Relaxed structures from a DFT study of gaseous GaH2(AsH3); name: (arsine)dihydridogallium

They can include metastable forms and fragments. An ion may have rearranged or come apart. Learned potentials proposed many of the starting structures.

The neutral form of GaH2(AsH3) (1 As, 1 Ga and 5 H atoms, doublet), relaxed in ωB97X-D3(BJ):
7
pbc="F F F"
Ga 0.302 -1.384 0.986
H 0.094 -0.656 2.374
H 1.743 -1.697 0.417
As -0.339 0.556 -0.577
H -1.75 1.056 -0.448
H 0.328 1.905 -0.712
H -0.378 0.22 -2.041

The cation of GaH2(AsH3) (1 As, 1 Ga and 5 H atoms, charge +1, singlet), relaxed in ωB97X-D3(BJ):
7
pbc="F F F"
Ga 0.268 -1.275 0.897
H -0.489 -1.091 2.219
H 1.201 -2.223 0.133
As -0.174 0.754 -0.547
H -1.504 1.407 -0.372
H 0.779 1.879 -0.308
H -0.081 0.548 -2.022

The anion of GaH2(AsH3) (1 As, 1 Ga and 5 H atoms, charge -1, singlet), relaxed in ωB97X-D3(BJ):
7
pbc="F F F"
Ga 0.088 -1.637 0.957
H 0.228 -0.652 2.318
H 1.702 -1.561 0.468
As -0.285 0.556 -0.506
H -1.706 1.093 -0.48
H 0.299 1.966 -0.768
H -0.325 0.236 -1.989
